Relaxed structures from a DFT study of the aqueous equilibrium [Au(H2O)4]³⁺ + C6H4N3⁻ ⇌ [Au(C6H5N3)(OH)(H2O)2]²⁺ + H2O; ligand, in any protonation state: benzotriazole

They can include metastable forms and fragments. Learned potentials proposed many of the starting structures.

A dissolved species (1 Au, 6 C, 10 H, 3 N and 3 O atoms, charge +2, singlet), relaxed in B3LYP-D4 in a continuum of water:
23
pbc="F F F"
Au -2.053 -0.915 -0.145
C 1.867 0.36 -0.705
C 2.984 1.141 -0.369
C 2.818 1.994 0.71
C 1.594 2.074 1.433
C 0.491 1.304 1.104
C 0.655 0.439 0.011
N -0.179 -0.461 -0.613
N 0.408 -1.055 -1.614
N 1.625 -0.575 -1.675
H 3.918 1.073 -0.927
H 3.651 2.628 1.02
H 1.528 2.767 2.274
H -0.451 1.357 1.649
O -1.528 -2.792 0.572
O -2.698 0.81 -0.761
O -3.99 -1.33 0.394
H 2.258 -0.918 -2.402
H -1.117 -3.358 -0.111
H -0.888 -2.746 1.31
H -2.008 1.227 -1.308
H -4.637 -0.766 -0.074
H -4.249 -2.258 0.225

A dissolved species (1 Au, 6 C, 10 H, 3 N and 3 O atoms, charge +2, singlet), relaxed in B3LYP-D4 in a continuum of water:
23
pbc="F F F"
Au 0.27 -2.194 0.259
C 0.118 1.92 0.835
C -0.027 3.235 0.366
C -0.219 3.368 -0.999
C -0.266 2.246 -1.873
C -0.123 0.947 -1.413
C 0.071 0.808 -0.03
N 0.251 -0.283 0.791
N 0.4 0.067 2.038
N 0.322 1.373 2.074
H 0.011 4.09 1.042
H -0.338 4.367 -1.425
H -0.42 2.419 -2.94
H -0.156 0.08 -2.072
O -1.769 -2.08 -0.128
O 2.173 -2.347 0.614
O 0.307 -4.149 -0.366
H 0.414 1.852 2.974
H -2.311 -2.205 0.676
H -2.067 -2.755 -0.769
H 2.583 -1.474 0.47
H -0.388 -4.699 0.049
H 1.162 -4.584 -0.173

A dissolved species (1 Au, 6 C, 10 H, 3 N and 3 O atoms, charge +2, singlet), relaxed in B3LYP-D4 in a continuum of water:
23
pbc="F F F"
Au -1.998 -0.932 -0.223
C 1.9 0.439 -0.704
C 3.007 1.207 -0.309
C 2.826 1.982 0.826
C 1.598 2.001 1.545
C 0.505 1.244 1.157
C 0.685 0.457 0.01
N -0.136 -0.409 -0.676
N 0.461 -0.929 -1.711
N 1.672 -0.432 -1.735
H 3.945 1.187 -0.865
H 3.651 2.601 1.183
H 1.521 2.635 2.431
H -0.441 1.251 1.699
O -1.275 -2.652 0.698
O -2.732 0.665 -1.048
O -3.915 -1.437 0.308
H 2.312 -0.719 -2.48
H -1.976 -3.175 1.134
H -0.829 -3.258 0.073
H -2.004 1.279 -1.252
H -4.557 -0.742 0.059
H -4.22 -2.263 -0.12

A dissolved species (1 Au, 6 C, 10 H, 3 N and 3 O atoms, charge +2, singlet), relaxed in B3LYP-D4 in a continuum of water:
23
pbc="F F F"
Au 0.659 1.845 0.989
C -0.991 -1.831 -0.056
C -1.149 -2.925 -0.92
C -0.406 -2.881 -2.089
C 0.463 -1.796 -2.395
C 0.62 -0.715 -1.544
C -0.13 -0.756 -0.359
N -0.248 0.1 0.712
N -1.078 -0.355 1.609
N -1.526 -1.5 1.16
H -1.817 -3.752 -0.678
H -0.485 -3.705 -2.801
H 1.021 -1.822 -3.333
H 1.282 0.123 -1.769
O -1.147 2.826 0.682
O 2.382 0.986 1.246
O 1.632 3.639 1.213
H -2.201 -2.026 1.723
H -1.652 2.94 1.512
H -1.027 3.722 0.308
H 2.242 0.033 1.391
H 2.465 3.546 1.719
H 1.092 4.306 1.682

A dissolved species with 12 outer waters (1 Au, 6 C, 34 H, 3 N and 15 O atoms, charge +2, singlet), relaxed in B3LYP-D4 in a continuum of water:
59
pbc="F F F"
Au 0.831 -0.141 0.37
C -1.074 -3.709 -0.63
C -1.675 -4.577 -1.557
C -1.731 -4.121 -2.864
C -1.213 -2.852 -3.247
C -0.62 -1.994 -2.335
C -0.563 -2.453 -1.009
N -0.059 -1.912 0.149
N -0.224 -2.718 1.162
N -0.827 -3.791 0.713
H -2.069 -5.549 -1.258
H -2.187 -4.752 -3.63
H -1.287 -2.55 -4.294
H -0.218 -1.021 -2.618
O -0.923 0.735 -0.185
O 2.524 -0.995 0.866
O 1.747 1.651 0.544
H -1.055 -4.576 1.383
H -1.363 1.29 0.539
H -0.758 1.359 -0.991
H 2.55 -1.893 0.45
H 2.428 1.664 1.3
H 1.089 2.412 0.777
O 0.26 3.604 1.243
H -0.627 3.244 1.478
H 0.717 3.852 2.089
O 0.101 4.662 -1.286
H 0.222 4.418 -0.338
H 0.956 5.021 -1.569
O -3.217 2.141 -2.651
H -3.502 1.216 -2.699
H -2.234 2.102 -2.616
O 1.809 4.029 3.425
H 2.385 3.245 3.267
H 1.405 3.878 4.293
O 3.333 1.848 2.602
H 3.293 0.959 3.051
H 4.271 2.016 2.42
O -1.429 -5.841 2.39
H -2.125 -5.625 3.032
H -0.681 -6.145 2.928
O 3.082 -0.68 3.482
H 2.81 -0.93 2.562
H 2.303 -0.843 4.035
O 1.751 0.914 -3.143
H 1.525 0.13 -3.668
H 2.209 0.558 -2.364
O -2.133 2.322 1.479
H -2.56 1.965 2.271
H -2.854 2.701 0.899
O -3.874 3.336 -0.268
H -4.815 3.187 -0.092
H -3.692 2.882 -1.13
O -0.485 2.194 -2.225
H -0.222 3.111 -1.946
H 0.316 1.771 -2.623
O 2.62 -3.49 -0.31
H 2.226 -3.48 -1.197
H 3.533 -3.782 -0.454
